Relaxed crystal structures

Bi2ClF5 (Immm), relaxed in r2SCAN:
{"group": "Immm", "cell": {"a": 3.871, "b": 7.217, "c": 9.129}, "sites": [["Bi", "4i", 0, 0, 0.2603], ["Cl", "2b", 0, 0.5, 0.5], ["F", "2c", 0.5, 0.5, 0], ["F", "8l", 0, 0.3223, 0.1789]]}

Pb2BiF7 (I4), relaxed in r2SCAN:
{"group": "I4", "cell": {"a": 9.319, "c": 17.598}, "sites": [["Bi", "8c", 0.3141, 0.8915, 0], ["Bi", "2a", 0, 0, 0.1631], ["Pb", "2a", 0, 0, 0.8203], ["Pb", "2a", 0, 0, 0.5011], ["Pb", "8c", 0.3857, 0.1922, 0.1649], ["Pb", "8c", 0.3863, 0.1949, 0.8328], ["F", "8c", 0.2858, 0.146, 0.004], ["F", "8c", 0.2222, 0.919, 0.1289], ["F", "8c", 0.2216, 0.9206, 0.8824], ["F", "2a", 0, 0, 0.0367], ["F", "4b", 0, 0.5, 0.0812], ["F", "4b", 0, 0.5, 0.9247], ["F", "4b", 0, 0.5, 0.2519], ["F", "8c", 0.4183, 0.7093, 0.08], ["F", "8c", 0.4157, 0.7136, 0.9229], ["F", "8c", 0.2019, 0.0887, 0.263], ["F", "8c", 0.21, 0.0921, 0.7366]]}

KPbBiF6 (Cmcm), relaxed in r2SCAN:
{"group": "Cmcm", "cell": {"a": 6.054, "b": 17.111, "c": 5.808}, "sites": [["Bi", "4c", 0, 0.0817, 0.25], ["K", "4c", 0, 0.418, 0.25], ["Pb", "4c", 0, 0.7509, 0.25], ["F", "8e", 0.2142, 0, 0], ["F", "16h", 0.2258, 0.1646, 0.0181]]}

K2Bi3F11 (Cm), relaxed in r2SCAN:
{"group": "Cm", "cell": {"a": 12.994, "b": 5.938, "c": 9.362, "beta": 135}, "sites": [["K", "2a", 0, 0, 0], ["K", "2a", 0.1785, 0, 0.7687], ["Bi", "2a", 0.3425, 0, 0.5561], ["Bi", "2a", 0.5696, 0, 0.3737], ["Bi", "2a", 0.7834, 0, 0.1614], ["F", "2a", 0.1163, 0, 0.3804], ["F", "4b", 0.1077, 0.2848, 0.9111], ["F", "4b", 0.2209, 0.2781, 0.2972], ["F", "4b", 0.3025, 0.2611, 0.6781], ["F", "4b", 0.3944, 0.2221, 0.107], ["F", "4b", 0.4917, 0.2158, 0.4701]]}

KSrBiF6 (Cmcm), relaxed in r2SCAN:
{"group": "Cmcm", "cell": {"a": 5.96, "b": 16.981, "c": 5.789}, "sites": [["Bi", "4c", 0, 0.0834, 0.25], ["K", "4c", 0, 0.4176, 0.25], ["Sr", "4c", 0, 0.7498, 0.25], ["F", "8e", 0.2157, 0, 0], ["F", "16h", 0.2297, 0.1669, 0.0192]]}

KPbBiF6 (Imm2), relaxed in r2SCAN:
{"group": "Imm2", "cell": {"a": 4.104, "b": 6.009, "c": 12.255}, "sites": [["Bi", "2a", 0, 0, 0], ["Pb", "2a", 0, 0, 0.3272], ["K", "2a", 0, 0, 0.6641], ["F", "4d", 0, 0.2202, 0.152], ["F", "4d", 0, 0.2837, 0.4936], ["F", "4d", 0, 0.2516, 0.8451]]}

KPbBiF6 (P-6), relaxed in r2SCAN:
{"group": "P-6", "cell": {"a": 6.5, "c": 3.705}, "sites": [["Bi", "1a", 0, 0, 0], ["K", "1d", "1/3", "2/3", 0.5], ["Pb", "1f", "2/3", "1/3", 0.5], ["F", "3j", 0.6428, 0.0329, 0], ["F", "3k", 0.237, -0.0023, 0.5]]}

KPbBiF6 (Cmcm), relaxed in r2SCANh:
{"group": "Cmcm", "cell": {"a": 6.039, "b": 17.069, "c": 5.788}, "sites": [["Bi", "4c", 0, 0.0816, 0.25], ["K", "4c", 0, 0.4181, 0.25], ["Pb", "4c", 0, 0.7511, 0.25], ["F", "8e", 0.214, 0, 0], ["F", "16h", 0.2255, 0.1644, 0.0178]]}

KPbBiF6 (P-6), relaxed in r2SCANh:
{"group": "P-6", "cell": {"a": 6.48, "c": 3.696}, "sites": [["Bi", "1a", 0, 0, 0], ["K", "1d", "1/3", "2/3", 0.5], ["Pb", "1f", "2/3", "1/3", 0.5], ["F", "3j", 0.6432, 0.033, 0], ["F", "3k", 0.2367, -0.0027, 0.5]]}
